Relaxed structures from a DFT study of InI3 adsorbed on α-cristobalite SiO2(101) with 4.9 single silanols per nm²

They can include metastable forms and reference structures, such as a clean host or a free molecule. Learned potentials proposed many of the starting structures, and made any amorphous part.

A slab (H16I3InO64Si32), relaxed in r2SCAN+rVV10 with the first 40 atoms held:
116
Lattice="12.8567 0 0 -2.0524 12.6918 0 0 0 29" pbc="T T F"
H 7.08 2.814 5
H 3.353 5.987 5
H -0.375 9.16 5
H 8.755 12.333 5
H 1.73 0.184 5.474
H 10.859 3.357 5.474
H 7.132 6.53 5.474
H 3.405 9.703 5.474
O 5.86 1.102 6.332
O 2.133 4.275 6.332
O 11.262 7.448 6.332
O 7.535 10.621 6.332
Si 6.589 2.542 6.355
Si 2.862 5.715 6.355
Si -0.866 8.888 6.355
Si 8.264 12.061 6.355
Si 2.254 0.294 6.843
O 9.267 0.518 6.773
Si 11.383 3.467 6.843
O 5.539 3.691 6.773
Si 7.656 6.64 6.843
O 1.812 6.864 6.773
Si 3.929 9.813 6.843
O 10.941 10.037 6.773
O 0 2.816 6.898
O 9.129 5.989 6.898
O 5.402 9.162 6.898
O 1.675 12.335 6.898
Si 5.232 0.017 7.345
O 2.383 1.84 7.29
Si 1.505 3.19 7.345
O 11.512 5.013 7.29
Si 10.634 6.363 7.345
O 7.785 8.186 7.29
Si 6.907 9.536 7.345
O 4.058 11.358 7.29
O 7.806 2.577 7.414
O 4.078 5.75 7.414
O 0.351 8.923 7.414
O 9.48 12.096 7.414
Si 9.107 1.719 7.853
O 10.408 2.675 7.865
Si 5.379 4.895 7.856
O 6.682 5.847 7.863
Si 1.649 8.066 7.853
O 2.954 9.02 7.864
Si 10.775 11.236 7.851
O -0.775 12.188 7.865
O 5.226 0.628 8.844
O 1.525 3.825 8.825
O 10.657 7.001 8.824
O 6.97 10.185 8.813
O 10.537 10.652 9.336
O 8.922 1.15 9.356
O 5.195 4.36 9.371
O 1.452 7.505 9.355
O 0.105 2.131 10.245
O 9.236 5.307 10.239
O 5.493 8.482 10.163
Si 6.282 9.895 10.23
Si 4.572 0.395 10.303
Si 0.865 3.562 10.27
Si 9.997 6.737 10.267
O 1.691 11.697 10.29
O 5.234 11.089 10.536
O -0.166 4.76 10.609
O 8.96 7.927 10.607
O 3.617 1.637 10.676
Si 9.414 1.34 10.889
Si 5.674 4.565 10.908
Si 1.925 7.7 10.892
Si 11.041 10.823 10.864
O -0.353 10.168 11.028
O 10.886 0.738 11.124
O 7.143 3.948 11.14
O 3.412 7.109 11.106
O 9.495 2.895 11.304
O 5.789 6.127 11.322
Si 4.95 7.503 11.343
O 2.029 9.258 11.312
O -1.664 12.383 11.255
O 5.768 0.354 11.401
Si 12.44 1.085 11.379
O 2.025 3.599 11.392
Si 8.694 4.294 11.392
O 11.161 6.767 11.389
O 7.41 9.917 11.383
Si 1.158 10.62 11.385
Si 5.057 12.212 11.676
O 8.368 0.509 11.815
Si 3.36 2.783 11.799
Si -0.383 5.892 11.75
O 0.897 6.878 11.832
Si 8.729 9.051 11.755
O 9.997 10.05 11.831
O 4.624 3.79 11.857
O -0.19 1.756 12.843
O 8.918 5 12.843
O 5.144 8.317 12.756
O 1.308 11.354 12.815
H 4.88 10.37 12.982
O 4.889 11.343 13.089
H 0.693 1.664 13.225
O 3 2.154 13.247
H 9.81 4.931 13.211
O -0.741 5.19 13.174
H 6.012 8.23 13.177
O 8.368 8.331 13.166
H 8.714 7.445 13.322
H -0.306 4.359 13.39
H 1.494 10.862 13.626
H 3.704 1.733 13.758
I 6.244 1.833 14.893
In 4.788 11.933 15.264
I 2.776 10.268 15.928
I 7.261 11.23 15.947

A slab (H16I3InO64Si32), relaxed in r2SCAN+rVV10 with the first 40 atoms held:
116
Lattice="12.8567 0 0 -2.0524 12.6918 0 0 0 29" pbc="T T F"
H 7.08 2.814 5
H 3.353 5.987 5
H -0.375 9.16 5
H 8.755 12.333 5
H 1.73 0.184 5.474
H 10.859 3.357 5.474
H 7.132 6.53 5.474
H 3.405 9.703 5.474
O 5.86 1.102 6.332
O 2.133 4.275 6.332
O 11.262 7.448 6.332
O 7.535 10.621 6.332
Si 6.589 2.542 6.355
Si 2.862 5.715 6.355
Si -0.866 8.888 6.355
Si 8.264 12.061 6.355
Si 2.254 0.294 6.843
O 9.267 0.518 6.773
Si 11.383 3.467 6.843
O 5.539 3.691 6.773
Si 7.656 6.64 6.843
O 1.812 6.864 6.773
Si 3.929 9.813 6.843
O 10.941 10.037 6.773
O 0 2.816 6.898
O 9.129 5.989 6.898
O 5.402 9.162 6.898
O 1.675 12.335 6.898
Si 5.232 0.017 7.345
O 2.383 1.84 7.29
Si 1.505 3.19 7.345
O 11.512 5.013 7.29
Si 10.634 6.363 7.345
O 7.785 8.186 7.29
Si 6.907 9.536 7.345
O 4.058 11.358 7.29
O 7.806 2.577 7.414
O 4.078 5.75 7.414
O 0.351 8.923 7.414
O 9.48 12.096 7.414
Si 9.103 1.722 7.841
O 10.411 2.668 7.867
Si 5.381 4.895 7.852
O 6.682 5.85 7.861
Si 1.649 8.064 7.852
O 2.952 9.02 7.865
Si 10.776 11.237 7.856
O -0.774 12.188 7.865
O 5.234 0.619 8.847
O 1.545 3.793 8.842
O 10.674 7.009 8.82
O 6.956 10.184 8.818
O 8.856 1.151 9.33
O 1.451 7.479 9.345
O 5.214 4.343 9.36
O 10.552 10.675 9.354
O 9.31 5.261 10.21
O 5.509 8.46 10.167
Si 6.293 9.871 10.245
Si 4.601 0.389 10.316
O 0.185 2.093 10.314
Si 0.933 3.529 10.311
Si 10.036 6.708 10.266
O 1.734 11.682 10.323
O -0.113 4.717 10.639
O 8.973 7.867 10.628
O 5.239 11.05 10.593
O 3.647 1.624 10.698
Si 9.43 1.314 10.829
O 10.89 0.65 10.921
Si 5.731 4.546 10.883
Si 1.949 7.663 10.875
Si 11.046 10.811 10.891
O -0.338 10.169 11.046
O 7.204 3.926 11.089
O 3.435 7.065 11.07
O 9.56 2.855 11.282
O 5.841 6.109 11.292
Si 4.97 7.464 11.335
O 2.046 9.224 11.28
O 5.803 0.347 11.409
Si 12.392 1.054 11.371
O 2.092 3.579 11.433
Si 8.755 4.255 11.362
O 11.205 6.738 11.382
O 7.438 9.88 11.38
Si 1.184 10.589 11.383
O -1.697 12.353 11.364
Si 5.094 12.216 11.689
O 8.411 0.504 11.798
Si 3.436 2.769 11.836
O 4.702 3.776 11.847
Si -0.345 5.862 11.762
O 0.932 6.854 11.837
Si 8.744 9.002 11.765
O 10.024 9.985 11.836
O 12.434 1.814 12.806
O 8.971 4.966 12.812
O 5.129 8.242 12.765
O 1.383 11.275 12.838
H 9.863 4.904 13.182
O -0.704 5.172 13.191
H 5.997 8.178 13.187
O 8.378 8.292 13.181
H 4.792 10.525 13.194
O 5.02 11.47 13.176
O 3.204 2.16 13.309
H 8.695 7.392 13.317
H -0.279 4.33 13.39
H 12.02 1.358 13.55
H 1.15 10.793 13.633
H 3.971 1.826 13.786
I 6.796 2.096 14.811
I 8.465 12.055 14.817
In 5.8 12.342 15.114
I 4.602 10.513 16.646

A slab (H16I3InO64Si32), relaxed in r2SCAN+rVV10 with the first 40 atoms held:
116
Lattice="12.8567 0 0 -2.0524 12.6918 0 0 0 29" pbc="T T F"
H 7.08 2.814 5
H 3.353 5.987 5
H -0.375 9.16 5
H 8.755 12.333 5
H 1.73 0.184 5.474
H 10.859 3.357 5.474
H 7.132 6.53 5.474
H 3.405 9.703 5.474
O 5.86 1.102 6.332
O 2.133 4.275 6.332
O 11.262 7.448 6.332
O 7.535 10.621 6.332
Si 6.589 2.542 6.355
Si 2.862 5.715 6.355
Si -0.866 8.888 6.355
Si 8.264 12.061 6.355
Si 2.254 0.294 6.843
O 9.267 0.518 6.773
Si 11.383 3.467 6.843
O 5.539 3.691 6.773
Si 7.656 6.64 6.843
O 1.812 6.864 6.773
Si 3.929 9.813 6.843
O 10.941 10.037 6.773
O 0 2.816 6.898
O 9.129 5.989 6.898
O 5.402 9.162 6.898
O 1.675 12.335 6.898
Si 5.232 0.017 7.345
O 2.383 1.84 7.29
Si 1.505 3.19 7.345
O 11.512 5.013 7.29
Si 10.634 6.363 7.345
O 7.785 8.186 7.29
Si 6.907 9.536 7.345
O 4.058 11.358 7.29
O 7.806 2.577 7.414
O 4.078 5.75 7.414
O 0.351 8.923 7.414
O 9.48 12.096 7.414
Si 9.103 1.718 7.849
Si 10.774 11.238 7.849
O 10.408 2.671 7.864
Si 5.38 4.893 7.854
O 6.681 5.848 7.864
Si 1.65 8.068 7.86
O 2.955 9.019 7.863
O -0.773 12.187 7.867
O 5.316 0.633 8.828
O 1.512 3.791 8.848
O 10.667 7.011 8.818
O 6.926 10.178 8.823
O 8.878 1.141 9.336
O 10.527 10.666 9.338
O 5.2 4.33 9.361
O 1.459 7.551 9.382
O 9.253 5.297 10.211
O 5.507 8.486 10.237
O 1.778 11.65 10.214
Si 4.652 0.355 10.259
O 0.065 2.142 10.304
Si 0.876 3.541 10.313
Si 10.006 6.729 10.257
Si 6.274 9.914 10.271
O 3.617 1.571 10.537
O 8.963 7.91 10.604
O 5.246 11.104 10.629
O -0.095 4.77 10.69
Si 9.39 1.323 10.86
Si 5.7 4.529 10.892
Si 1.932 7.736 10.925
Si 11.028 10.828 10.865
O 10.85 0.656 11.023
O -0.347 10.198 10.999
O 7.176 3.931 11.12
O 3.409 7.134 11.137
O 9.547 2.883 11.249
O 5.767 6.084 11.308
Si 1.159 10.658 11.331
O -1.693 12.378 11.306
O 5.761 0.356 11.426
Si 12.369 1.065 11.387
O 2.074 3.505 11.411
Si 8.733 4.271 11.363
O 11.17 6.759 11.374
Si 4.96 7.48 11.391
O 2.015 9.291 11.386
O 7.447 9.924 11.383
Si 3.427 2.686 11.68
O 8.342 0.575 11.827
O 4.664 3.698 11.829
Si -0.368 5.926 11.796
Si 8.741 9.033 11.752
O 10.028 10.013 11.838
Si 5.06 12.22 11.8
O 0.901 6.925 11.867
O 1.249 11.548 12.708
O 12.538 1.767 12.834
O 8.965 4.969 12.815
O 5.156 8.191 12.842
H 3.301 0.819 12.931
O 3.29 1.789 13.079
H 9.856 4.894 13.186
O -0.767 5.298 13.236
H 6.053 8.19 13.204
O 8.386 8.315 13.167
O 4.933 11.525 13.248
H 8.729 7.426 13.315
H 4.78 10.575 13.284
H 0.855 11.222 13.524
H -0.117 1.231 13.612
H -0.111 4.779 13.72
I 2.242 4.708 15.134
In 3.149 2.19 15.274
I 1.351 0.188 15.67
I 5.642 1.713 16.04

A slab (H16I3InO64Si32), relaxed in r2SCAN+rVV10 with the first 40 atoms held:
116
Lattice="12.8567 0 0 -2.0524 12.6918 0 0 0 29" pbc="T T F"
H 7.08 2.814 5
H 3.353 5.987 5
H -0.375 9.16 5
H 8.755 12.333 5
H 1.73 0.184 5.474
H 10.859 3.357 5.474
H 7.132 6.53 5.474
H 3.405 9.703 5.474
O 5.86 1.102 6.332
O 2.133 4.275 6.332
O 11.262 7.448 6.332
O 7.535 10.621 6.332
Si 6.589 2.542 6.355
Si 2.862 5.715 6.355
Si -0.866 8.888 6.355
Si 8.264 12.061 6.355
Si 2.254 0.294 6.843
O 9.267 0.518 6.773
Si 11.383 3.467 6.843
O 5.539 3.691 6.773
Si 7.656 6.64 6.843
O 1.812 6.864 6.773
Si 3.929 9.813 6.843
O 10.941 10.037 6.773
O 0 2.816 6.898
O 9.129 5.989 6.898
O 5.402 9.162 6.898
O 1.675 12.335 6.898
Si 5.232 0.017 7.345
O 2.383 1.84 7.29
Si 1.505 3.19 7.345
O 11.512 5.013 7.29
Si 10.634 6.363 7.345
O 7.785 8.186 7.29
Si 6.907 9.536 7.345
O 4.058 11.358 7.29
O 7.806 2.577 7.414
O 4.078 5.75 7.414
O 0.351 8.923 7.414
O 9.48 12.096 7.414
Si 9.103 1.718 7.848
O 10.408 2.671 7.864
Si 5.379 4.891 7.852
O 6.679 5.848 7.864
Si 1.65 8.067 7.855
O 2.955 9.019 7.864
Si 10.778 11.238 7.852
O -0.773 12.192 7.865
O 5.316 0.669 8.809
O 1.511 3.799 8.845
O 10.672 7.005 8.822
O 6.886 10.165 8.836
O 8.887 1.135 9.336
O 5.2 4.301 9.347
O 1.452 7.523 9.364
O 10.573 10.676 9.352
Si 4.641 0.362 10.226
O 9.244 5.315 10.225
O 1.827 11.627 10.156
O 0.061 2.157 10.301
Si 0.876 3.553 10.309
Si 10.018 6.737 10.268
O 5.549 8.48 10.34
Si 6.295 9.915 10.319
O 3.565 1.535 10.522
O 8.994 7.933 10.618
O -0.089 4.782 10.694
O 5.263 11.096 10.724
Si 9.414 1.332 10.853
Si 5.713 4.484 10.874
Si 1.967 7.702 10.892
Si 11.087 10.852 10.878
O 10.865 0.652 11.027
O -0.278 10.257 11.033
O 7.191 3.881 11.091
O 3.429 7.058 11.07
O 9.584 2.893 11.227
O 5.79 6.034 11.29
O 2.093 9.263 11.316
Si 1.257 10.637 11.311
O -1.659 12.407 11.31
O 5.767 0.416 11.375
Si 12.381 1.078 11.389
O 2.079 3.512 11.402
Si 8.736 4.262 11.354
O 11.179 6.75 11.391
Si 4.962 7.418 11.423
O 7.507 9.965 11.385
Si 3.414 2.663 11.659
O 8.358 0.605 11.836
O 4.683 3.634 11.806
Si -0.345 5.937 11.805
Si 8.792 9.063 11.764
O 10.089 10.03 11.844
Si 5.049 12.282 11.804
O 0.924 6.937 11.858
O 1.415 11.452 12.732
O 12.54 1.79 12.833
O 8.94 4.932 12.824
H 3.231 0.802 12.939
O 5.043 8.011 12.922
O 3.253 1.773 13.065
H 9.821 4.848 13.212
O 8.446 8.365 13.188
H 2.212 11.252 13.24
O -0.701 5.316 13.259
H 8.774 7.473 13.345
H 5.905 8.24 13.285
O 4.784 11.614 13.257
H -0.111 1.275 13.623
H -0.006 4.861 13.75
H 4.723 12.21 14.013
I 2.638 4.911 14.949
In 3.23 2.316 15.227
I 5.754 1.588 15.803
I 1.283 0.602 15.937

A slab (H16I3InO64Si32), relaxed in r2SCAN+rVV10 with the first 40 atoms held:
116
Lattice="12.8567 0 0 -2.0524 12.6918 0 0 0 29" pbc="T T F"
H 7.08 2.814 5
H 3.353 5.987 5
H -0.375 9.16 5
H 8.755 12.333 5
H 1.73 0.184 5.474
H 10.859 3.357 5.474
H 7.132 6.53 5.474
H 3.405 9.703 5.474
O 5.86 1.102 6.332
O 2.133 4.275 6.332
O 11.262 7.448 6.332
O 7.535 10.621 6.332
Si 6.589 2.542 6.355
Si 2.862 5.715 6.355
Si -0.866 8.888 6.355
Si 8.264 12.061 6.355
Si 2.254 0.294 6.843
O 9.267 0.518 6.773
Si 11.383 3.467 6.843
O 5.539 3.691 6.773
Si 7.656 6.64 6.843
O 1.812 6.864 6.773
Si 3.929 9.813 6.843
O 10.941 10.037 6.773
O 0 2.816 6.898
O 9.129 5.989 6.898
O 5.402 9.162 6.898
O 1.675 12.335 6.898
Si 5.232 0.017 7.345
O 2.383 1.84 7.29
Si 1.505 3.19 7.345
O 11.512 5.013 7.29
Si 10.634 6.363 7.345
O 7.785 8.186 7.29
Si 6.907 9.536 7.345
O 4.058 11.358 7.29
O 7.806 2.577 7.414
O 4.078 5.75 7.414
O 0.351 8.923 7.414
O 9.48 12.096 7.414
Si 5.373 4.893 7.847
Si 1.653 8.065 7.85
Si 9.104 1.72 7.861
O 10.409 2.67 7.868
O 6.68 5.842 7.864
O 2.952 9.025 7.86
Si 10.78 11.235 7.854
O -0.776 12.193 7.864
O 5.245 0.674 8.817
O 1.51 3.841 8.818
O 10.68 6.992 8.828
O 6.96 10.175 8.822
O 5.134 4.318 9.335
O 1.485 7.486 9.344
O 10.584 10.649 9.346
O 8.914 1.194 9.396
O 9.182 5.37 10.238
Si 4.584 0.456 10.268
O 0.064 2.193 10.252
Si 0.847 3.616 10.268
Si 10.016 6.762 10.275
O 5.46 8.572 10.265
Si 6.305 9.95 10.271
O 1.745 11.738 10.272
O 3.599 1.676 10.626
O -0.166 4.822 10.613
O 9.008 7.986 10.581
O 5.354 11.229 10.566
Si 9.409 1.43 10.919
Si 5.646 4.546 10.852
Si 1.96 7.729 10.874
Si 11.073 10.867 10.877
O 7.109 3.886 11.015
O 3.427 7.11 11.139
O -0.305 10.271 11.105
O 10.861 0.811 11.199
O 5.813 6.115 11.198
O 2.096 9.304 11.207
O -1.687 12.44 11.218
O 5.787 0.473 11.358
Si 12.437 1.141 11.393
O 9.473 2.979 11.358
O 2.019 3.642 11.375
Si 8.613 4.356 11.361
O 11.154 6.757 11.419
Si 4.973 7.485 11.379
O 7.454 9.947 11.403
Si 1.234 10.657 11.377
Si 5.03 12.294 11.723
Si 3.339 2.806 11.764
O 4.609 3.804 11.846
Si -0.343 5.943 11.782
O 0.886 6.992 11.817
Si 8.777 9.077 11.757
O 10.037 10.087 11.846
O 8.359 0.642 11.944
O 8.73 5.143 12.777
O -0.167 1.783 12.857
O 5.213 8.122 12.856
O 1.423 11.289 12.861
O 4.689 11.563 13.133
H 0.743 1.814 13.184
O 2.955 2.12 13.185
O -0.434 5.269 13.243
H 8.771 7.401 13.234
H 6.116 8.084 13.199
O 8.449 8.309 13.152
H 2.305 11.239 13.247
H 12.144 4.35 13.322
H 5.199 10.785 13.393
H 3.545 1.453 13.552
H 8.988 4.636 13.563
In 8.611 0.986 14.461
I 6.143 1.937 14.852
I 7.681 11.308 14.921
I 10.267 3.023 15.121
